Relaxed structures: Im-3m Ta(100) on P4/nmm LaOCl(001)

8 cells of Ta(100) on 5 of LaOCl(001), with [011] along [120]; the film is strained by −1.6% and −1.6% in the plane and +2.4% along its normal. The learned potential PET-MAD placed the film on the substrate, for up to three pairs of terminations. DFT then relaxed up to 6 Å on each side of the interface, with the rest of the substrate held and the rest of the film rigid, and the same atoms of each slab alone.

The interface (Cl30La30O30Ta56), relaxed in r2SCAN+rVV10:
146
Lattice="4.0991 8.1982 0 -8.1982 4.0991 0 0 0 44.8" pbc="T T F"
Cl -6.151 4.102 6.867
Cl -2.051 4.102 6.867
Cl 2.048 4.102 6.867
Cl -2.051 8.201 6.867
Cl 2.048 8.201 6.867
La -4.096 2.049 8.28
La 0.003 2.049 8.28
La -4.096 6.148 8.28
La 0.003 6.148 8.28
La -4.096 10.247 8.28
O -2.045 2.05 9.491
O -8.193 4.1 9.495
O -4.094 4.1 9.495
O 0.005 4.1 9.495
O -6.144 6.149 9.491
O -2.045 6.149 9.491
O 2.054 6.149 9.491
O -4.094 8.199 9.495
O 0.005 8.199 9.495
O -2.045 10.248 9.491
La -6.146 4.101 10.702
La -2.047 4.101 10.702
La -6.146 8.2 10.702
La -2.047 8.2 10.702
La 2.052 8.2 10.702
Cl -4.099 2.05 12.055
Cl 0 2.05 12.055
Cl -4.099 6.149 12.055
Cl 0 6.149 12.055
Cl -4.099 10.248 12.055
Cl -6.149 4.099 13.857
Cl -2.05 4.099 13.857
Cl 2.05 4.099 13.857
Cl -2.05 8.198 13.857
Cl 2.05 8.198 13.857
La -4.099 2.05 15.188
La 0 2.05 15.188
La -4.099 6.149 15.188
La 0 6.149 15.188
La -4.099 10.248 15.188
O 0 0 16.401
O -2.05 2.05 16.401
O -4.099 4.099 16.401
O 0 4.099 16.401
O -6.149 6.149 16.401
O -2.05 6.149 16.401
O 2.05 6.149 16.401
O -4.099 8.198 16.401
O 0 8.198 16.401
O -2.05 10.248 16.401
La -6.149 4.099 17.613
La -2.05 4.099 17.613
La 2.05 4.099 17.613
La -2.05 8.198 17.613
La 2.05 8.198 17.613
Cl -4.099 2.05 18.944
Cl 0 2.05 18.944
Cl -4.099 6.149 18.944
Cl 0 6.149 18.944
Cl -4.099 10.248 18.944
Cl -6.149 4.099 20.746
Cl -2.05 4.099 20.746
Cl 2.05 4.099 20.746
Cl -2.05 8.198 20.746
Cl 2.05 8.198 20.746
La -4.108 10.259 22.039
La -4.098 2.061 22.095
La -0.006 2.058 22.094
La -4.104 6.135 22.084
La -0.006 6.15 22.075
O -4.123 8.204 23.228
O -2.061 10.262 23.238
O -0.02 0.015 23.263
O -0.004 4.096 23.324
O -2.05 6.129 23.286
O -6.151 6.151 23.313
O 2.039 6.154 23.26
O 0.008 8.212 23.293
O -2.058 2.065 23.374
O -4.09 4.096 23.369
La -6.169 4.09 24.512
La -6.139 8.216 24.492
La -2.081 8.203 24.459
La 2.052 8.19 24.504
La -2.035 4.109 24.559
Cl -4.132 10.261 25.692
Cl 0.091 6.209 25.814
Cl 0.101 1.905 25.911
Cl -4.044 6.413 25.858
Cl -0.418 10.093 26.009
Ta -6.536 6.168 28.09
Ta -0.466 8.399 28.074
Ta -1.288 1.399 28.179
Ta -5.367 3.264 28.216
Ta 0.569 5.323 28.214
Ta -3.328 7.357 28.18
Ta -4.399 10.457 28.235
Ta -2.38 4.269 28.349
Ta 1.698 7.401 29.685
Ta -5.477 8.377 29.681
Ta -3.41 2.211 29.837
Ta -0.301 3.271 29.829
Ta -7.511 4.284 29.778
Ta -4.449 5.33 29.824
Ta -1.364 6.364 29.827
Ta -2.395 9.427 29.788
Ta 0.711 5.336 31.422
Ta -6.478 6.35 31.442
Ta -3.439 7.385 31.445
Ta -4.467 10.44 31.413
Ta -1.368 1.209 31.452
Ta -5.467 3.267 31.468
Ta -2.397 4.298 31.499
Ta -0.333 8.383 31.451
Ta -3.422 2.248 33.158
Ta -0.347 3.273 33.158
Ta -7.521 4.297 33.158
Ta -4.446 5.322 33.158
Ta -1.372 6.347 33.158
Ta 1.702 7.372 33.158
Ta -5.471 8.396 33.158
Ta -2.397 9.421 33.158
Ta -1.374 1.222 34.868
Ta -5.473 3.272 34.868
Ta -2.399 4.297 34.868
Ta 0.676 5.322 34.868
Ta -6.498 6.346 34.868
Ta -3.423 7.371 34.868
Ta -0.349 8.396 34.868
Ta -4.448 10.445 34.868
Ta -3.425 2.248 36.557
Ta -0.35 3.272 36.557
Ta -7.524 4.297 36.557
Ta -4.45 5.322 36.557
Ta -1.375 6.347 36.557
Ta 1.699 7.372 36.557
Ta -5.474 8.396 36.557
Ta -2.4 9.421 36.557
Ta -1.377 1.225 38.048
Ta -5.476 3.274 38.048
Ta -2.402 4.299 38.048
Ta 0.672 5.324 38.048
Ta -6.501 6.348 38.048
Ta -3.427 7.373 38.048
Ta -0.353 8.398 38.048
Ta -4.452 10.448 38.048

The strained slab of Im-3m Ta(100) alone (Ta56), relaxed in r2SCAN+rVV10:
56
Lattice="4.0991 8.1982 0 -8.1982 4.0991 0 0 0 23.04" pbc="T T F"
Ta -1.412 1.253 6.579
Ta -5.511 3.303 6.579
Ta -2.437 4.327 6.579
Ta 0.638 5.352 6.579
Ta -6.536 6.377 6.579
Ta -3.462 7.402 6.579
Ta -0.387 8.427 6.579
Ta -4.486 10.476 6.579
Ta -3.46 2.277 8.125
Ta -0.386 3.302 8.125
Ta -7.56 4.327 8.125
Ta -4.485 5.351 8.125
Ta -1.411 6.376 8.125
Ta 1.663 7.401 8.125
Ta -5.51 8.426 8.125
Ta -2.436 9.45 8.125
Ta -1.41 1.252 9.787
Ta -5.51 3.301 9.787
Ta -2.435 4.326 9.787
Ta 0.639 5.351 9.787
Ta -6.534 6.376 9.787
Ta -3.46 7.401 9.787
Ta -0.386 8.425 9.787
Ta -4.485 10.475 9.787
Ta -3.46 2.276 11.517
Ta -0.386 3.301 11.517
Ta -7.559 4.326 11.517
Ta -4.485 5.351 11.517
Ta -1.41 6.375 11.517
Ta 1.664 7.4 11.517
Ta -5.51 8.425 11.517
Ta -2.435 9.45 11.517
Ta -1.412 1.251 13.227
Ta -5.511 3.3 13.227
Ta -2.437 4.325 13.227
Ta 0.638 5.35 13.227
Ta -6.536 6.375 13.227
Ta -3.462 7.4 13.227
Ta -0.387 8.424 13.227
Ta -4.486 10.474 13.227
Ta -3.463 2.276 14.916
Ta -0.389 3.301 14.916
Ta -7.562 4.326 14.916
Ta -4.488 5.351 14.916
Ta -1.414 6.375 14.916
Ta 1.661 7.4 14.916
Ta -5.513 8.425 14.916
Ta -2.438 9.45 14.916
Ta -1.416 1.253 16.408
Ta -5.515 3.303 16.408
Ta -2.44 4.327 16.408
Ta 0.634 5.352 16.408
Ta -6.54 6.377 16.408
Ta -3.465 7.402 16.408
Ta -0.391 8.427 16.408
Ta -4.49 10.476 16.408
